Relaxed structures from a DFT study of NF3 adsorbed on bare amorphous InGaZnO4

They can include metastable forms and reference structures, such as a clean host or a free molecule. Learned potentials proposed many of the starting structures, and made any amorphous part.

A slab (F3Ga12H6In12NO51Zn12), relaxed in r2SCAN+rVV10 with the first 49 atoms held:
97
Lattice="10.829 0 0 0.3179 10.7511 0 0 0 28" pbc="T T F"
H 6.159 1.301 5.038
H 9.985 6.903 5
O 6.706 1.677 5.732
H 1.831 8.44 5.737
O 10.09 6.826 5.95
H 6.772 5.285 6.134
O 8.868 9.608 6.05
O 2.513 8.651 6.381
H 3.297 10.146 6.561
Zn 3.717 7.121 6.902
Zn 6.086 3.032 7.03
O 6.423 4.947 6.963
O 2.601 5.678 7.016
In 7.698 0.346 7.124
Zn 0.766 6.134 7.088
Ga 9.493 8.29 7.071
O 3.888 10.652 7.162
O 5.386 7.717 7.442
O 4.489 2.702 8.114
O 0.259 7.92 8.051
O 1.716 3.176 8.243
Zn 1.709 9.127 8.236
Ga 4.83 9.322 8.173
O 7.258 2.042 8.269
In 2.622 1.39 8.402
H 9.552 5.044 8.396
O 10.501 5.272 8.447
O 8.415 7.617 8.45
O 6.345 10.305 8.376
In 3.377 4.463 8.578
In 6.727 6.307 8.645
O 9.246 10.389 8.787
O 0.994 0.127 8.881
O 3.435 8.629 9.243
In 5.629 1.426 9.6
O 8.09 4.944 9.619
O 4.987 5.459 9.582
Ga 10.218 0.599 9.681
O 9.913 2.411 9.734
Zn 8.079 2.971 9.749
In 10.23 7.105 9.838
In 7.68 9.351 9.783
In 0.573 3.853 9.89
O 3.678 0.929 10.12
O 2.184 5.177 10.183
Zn 4.381 7.154 10.381
O 6.287 7.765 10.385
O 6.467 2.804 10.964
Zn 2.419 8.977 10.968
O 6.56 0.066 11.005
O 0.613 8.414 10.982
O 10.433 5.527 11.191
O 8.834 8.294 11.179
Zn 5.691 4.552 11.289
O 1.504 2.468 11.424
Ga 8.696 5.006 11.419
O 9.991 0.29 11.53
Ga 2.924 1.266 11.794
O 3.231 7.311 11.917
Ga 7.113 7.512 12.119
Ga 10.216 9.25 12.072
In 2.363 5.389 12.227
O 7.147 5.66 12.158
O 9.021 3.422 12.294
O 2.869 10.261 12.289
In 10.655 2.041 12.633
O 4.256 4.569 12.6
In 6.395 1.175 12.676
O 4.348 1.684 12.898
O 5.784 8.38 13.251
Zn 3.893 8.472 13.356
O 8.347 7.816 13.55
Ga 4.693 3.289 13.85
O 1.208 4.704 13.811
O 6.533 2.897 13.928
O 10.678 9.578 13.858
O 1.35 1.49 14.036
Ga 8.27 3.396 14.02
Zn 1.884 10.403 14.003
O 7.466 10.629 14.223
O 9.372 1.949 14.366
Zn 9.022 0.106 14.51
Ga 7.039 8.879 14.527
O 2.516 8.732 14.669
O 8.849 4.952 14.834
Zn 0.825 8.046 14.824
Ga 8.601 6.812 15.096
In 1.95 3.075 15.227
Ga 10.742 5.029 15.164
O 3.899 3.328 15.436
O 10.453 6.837 15.48
O 7.455 7.893 16.005
O 0.477 3.835 16.356
N 9.843 10.636 16.762
F 10.664 9.557 17.068
F 10.234 0.944 17.23
F 8.83 10.51 17.653

A slab (F3Ga12H6In12NO51Zn12), relaxed in r2SCAN+rVV10 with the first 49 atoms held:
97
Lattice="10.829 0 0 0.3179 10.7511 0 0 0 28" pbc="T T F"
H 6.159 1.301 5.038
H 9.985 6.903 5
O 6.706 1.677 5.732
H 1.831 8.44 5.737
O 10.09 6.826 5.95
H 6.772 5.285 6.134
O 8.868 9.608 6.05
O 2.513 8.651 6.381
H 3.297 10.146 6.561
Zn 3.717 7.121 6.902
Zn 6.086 3.032 7.03
O 6.423 4.947 6.963
O 2.601 5.678 7.016
In 7.698 0.346 7.124
Zn 0.766 6.134 7.088
Ga 9.493 8.29 7.071
O 3.888 10.652 7.162
O 5.386 7.717 7.442
O 4.489 2.702 8.114
O 0.259 7.92 8.051
O 1.716 3.176 8.243
Zn 1.709 9.127 8.236
Ga 4.83 9.322 8.173
O 7.258 2.042 8.269
In 2.622 1.39 8.402
H 9.552 5.044 8.396
O 10.501 5.272 8.447
O 8.415 7.617 8.45
O 6.345 10.305 8.376
In 3.377 4.463 8.578
In 6.727 6.307 8.645
O 9.246 10.389 8.787
O 0.994 0.127 8.881
O 3.435 8.629 9.243
In 5.629 1.426 9.6
O 8.09 4.944 9.619
O 4.987 5.459 9.582
Ga 10.218 0.599 9.681
O 9.913 2.411 9.734
Zn 8.079 2.971 9.749
In 10.23 7.105 9.838
In 7.68 9.351 9.783
In 0.573 3.853 9.89
O 3.678 0.929 10.12
O 2.184 5.177 10.183
Zn 4.381 7.154 10.381
O 6.287 7.765 10.385
O 6.467 2.804 10.964
Zn 2.419 8.977 10.968
O 6.561 0.066 11.007
O 0.613 8.415 10.979
O 10.433 5.527 11.191
O 8.834 8.293 11.179
Zn 5.691 4.552 11.29
O 1.504 2.47 11.428
Ga 8.696 5.006 11.419
O 9.99 0.29 11.529
Ga 2.924 1.266 11.793
O 3.23 7.31 11.915
Ga 7.112 7.512 12.119
Ga 10.215 9.25 12.069
In 2.362 5.389 12.227
O 7.147 5.66 12.158
O 9.022 3.423 12.294
O 2.862 10.264 12.288
In 10.654 2.039 12.634
O 4.255 4.568 12.599
In 6.393 1.172 12.679
O 4.346 1.683 12.899
O 5.78 8.382 13.247
Zn 3.89 8.465 13.359
O 8.343 7.818 13.552
Ga 4.691 3.289 13.85
O 1.208 4.711 13.815
O 6.531 2.896 13.928
O 10.675 9.577 13.855
O 1.343 1.49 14.045
Ga 8.268 3.395 14.019
Zn 1.885 10.404 14.005
O 7.462 10.627 14.23
O 9.366 1.945 14.362
Zn 9.018 0.102 14.508
Ga 7.031 8.876 14.529
O 2.514 8.729 14.667
O 8.848 4.951 14.833
Zn 0.819 8.049 14.824
Ga 8.591 6.808 15.095
In 1.948 3.08 15.228
Ga 10.74 5.036 15.167
O 3.897 3.329 15.436
O 10.443 6.843 15.485
O 7.433 7.877 16.002
O 0.475 3.84 16.357
N 9.981 10.68 16.754
F 11.111 9.87 16.911
F 10.076 1.111 17.263
F 9.135 10.197 17.697

A slab (F3Ga12H6In12NO51Zn12), relaxed in r2SCAN+rVV10 with the first 49 atoms held:
97
Lattice="10.829 0 0 0.3179 10.7511 0 0 0 28" pbc="T T F"
H 6.159 1.301 5.038
H 9.985 6.903 5
O 6.706 1.677 5.732
H 1.831 8.44 5.737
O 10.09 6.826 5.95
H 6.772 5.285 6.134
O 8.868 9.608 6.05
O 2.513 8.651 6.381
H 3.297 10.146 6.561
Zn 3.717 7.121 6.902
Zn 6.086 3.032 7.03
O 6.423 4.947 6.963
O 2.601 5.678 7.016
In 7.698 0.346 7.124
Zn 0.766 6.134 7.088
Ga 9.493 8.29 7.071
O 3.888 10.652 7.162
O 5.386 7.717 7.442
O 4.489 2.702 8.114
O 0.259 7.92 8.051
O 1.716 3.176 8.243
Zn 1.709 9.127 8.236
Ga 4.83 9.322 8.173
O 7.258 2.042 8.269
In 2.622 1.39 8.402
H 9.552 5.044 8.396
O 10.501 5.272 8.447
O 8.415 7.617 8.45
O 6.345 10.305 8.376
In 3.377 4.463 8.578
In 6.727 6.307 8.645
O 9.246 10.389 8.787
O 0.994 0.127 8.881
O 3.435 8.629 9.243
In 5.629 1.426 9.6
O 8.09 4.944 9.619
O 4.987 5.459 9.582
Ga 10.218 0.599 9.681
O 9.913 2.411 9.734
Zn 8.079 2.971 9.749
In 10.23 7.105 9.838
In 7.68 9.351 9.783
In 0.573 3.853 9.89
O 3.678 0.929 10.12
O 2.184 5.177 10.183
Zn 4.381 7.154 10.381
O 6.287 7.765 10.385
O 6.467 2.804 10.964
Zn 2.419 8.977 10.968
O 0.61 8.445 10.915
O 6.556 0.065 11.015
O 10.429 5.528 11.209
O 8.824 8.28 11.181
Zn 5.709 4.554 11.268
O 1.503 2.461 11.378
Ga 8.688 5.005 11.421
O 9.946 0.296 11.498
Ga 2.927 1.267 11.807
O 3.24 7.308 11.939
Ga 10.21 9.251 12.031
Ga 7.102 7.519 12.135
In 2.408 5.379 12.217
O 7.145 5.663 12.162
O 9.016 3.415 12.304
O 2.918 10.244 12.277
In 10.631 2.012 12.576
O 4.285 4.569 12.586
In 6.413 1.146 12.708
O 4.358 1.691 12.93
O 5.787 8.412 13.273
Zn 3.871 8.456 13.427
O 8.351 7.794 13.568
O 10.718 9.609 13.741
O 1.245 4.582 13.791
O 1.389 1.472 13.876
Ga 4.716 3.31 13.855
O 6.552 2.887 13.966
Ga 8.3 3.362 14.038
Zn 1.889 10.37 13.96
O 7.582 10.638 14.245
O 9.457 1.974 14.422
Ga 7.075 8.904 14.534
Zn 9.159 0.094 14.705
O 2.497 8.75 14.744
O 8.916 4.95 14.812
Ga 10.784 5.174 14.908
Ga 8.6 6.825 15.134
Zn 0.673 8.397 15.135
In 1.988 2.867 15.214
O 3.854 3.485 15.407
O 10.467 6.869 15.502
O 7.418 7.875 16.015
F 10.527 10.024 16.239
F 0.496 4.018 16.266
F 1.659 1.494 16.799
N 10.778 0.984 17.427
O 0.119 0.558 18.42

A slab (F3Ga12H6In12NO51Zn12), relaxed in r2SCAN+rVV10 with the first 49 atoms held:
97
Lattice="10.829 0 0 0.3179 10.7511 0 0 0 28" pbc="T T F"
H 6.159 1.301 5.038
H 9.985 6.903 5
O 6.706 1.677 5.732
H 1.831 8.44 5.737
O 10.09 6.826 5.95
H 6.772 5.285 6.134
O 8.868 9.608 6.05
O 2.513 8.651 6.381
H 3.297 10.146 6.561
Zn 3.717 7.121 6.902
Zn 6.086 3.032 7.03
O 6.423 4.947 6.963
O 2.601 5.678 7.016
In 7.698 0.346 7.124
Zn 0.766 6.134 7.088
Ga 9.493 8.29 7.071
O 3.888 10.652 7.162
O 5.386 7.717 7.442
O 4.489 2.702 8.114
O 0.259 7.92 8.051
O 1.716 3.176 8.243
Zn 1.709 9.127 8.236
Ga 4.83 9.322 8.173
O 7.258 2.042 8.269
In 2.622 1.39 8.402
H 9.552 5.044 8.396
O 10.501 5.272 8.447
O 8.415 7.617 8.45
O 6.345 10.305 8.376
In 3.377 4.463 8.578
In 6.727 6.307 8.645
O 9.246 10.389 8.787
O 0.994 0.127 8.881
O 3.435 8.629 9.243
In 5.629 1.426 9.6
O 8.09 4.944 9.619
O 4.987 5.459 9.582
Ga 10.218 0.599 9.681
O 9.913 2.411 9.734
Zn 8.079 2.971 9.749
In 10.23 7.105 9.838
In 7.68 9.351 9.783
In 0.573 3.853 9.89
O 3.678 0.929 10.12
O 2.184 5.177 10.183
Zn 4.381 7.154 10.381
O 6.287 7.765 10.385
O 6.467 2.804 10.964
Zn 2.419 8.977 10.968
O 6.559 0.088 11.008
O 8.84 8.238 11.04
O 0.627 8.311 11.121
O 10.446 5.459 11.161
Zn 5.707 4.585 11.293
O 1.47 2.399 11.42
Ga 8.716 4.971 11.413
O 9.939 0.153 11.522
Ga 2.955 1.29 11.794
O 3.348 7.462 11.96
Ga 7.298 7.508 12.113
In 2.372 5.609 12.217
O 7.201 5.646 12.185
Ga 10.102 9.053 12.209
O 8.982 3.356 12.299
O 2.949 10.262 12.33
In 10.552 1.917 12.506
O 4.204 4.612 12.559
In 6.477 1.244 12.673
O 4.379 1.718 12.891
O 6.027 8.366 13.123
Zn 4.163 8.777 13.234
O 8.797 7.819 13.353
Ga 4.645 3.331 13.788
O 1.162 5.915 13.849
O 10.831 9.538 13.882
Zn 1.818 10.384 13.931
O 1.212 1.482 14.021
O 6.516 2.995 13.95
Ga 8.258 3.547 14.038
O 7.69 10.683 14.108
O 9.37 2.059 14.475
Zn 0.822 7.783 14.471
Ga 6.756 9.166 14.621
Zn 9.154 0.02 14.733
O 2.588 8.722 14.704
O 8.963 5.087 14.756
F 5.062 9.864 14.944
Ga 8.722 7.04 15.024
Ga 10.853 5.274 15.215
F 3.76 3.479 15.293
In 0.297 2.179 15.701
O 10.44 7.003 15.757
O 7.457 8.031 15.825
N 3.018 8.774 16.207
F 10.374 0.352 16.322
O 0.523 4.003 16.359
O 2.778 9.79 16.67
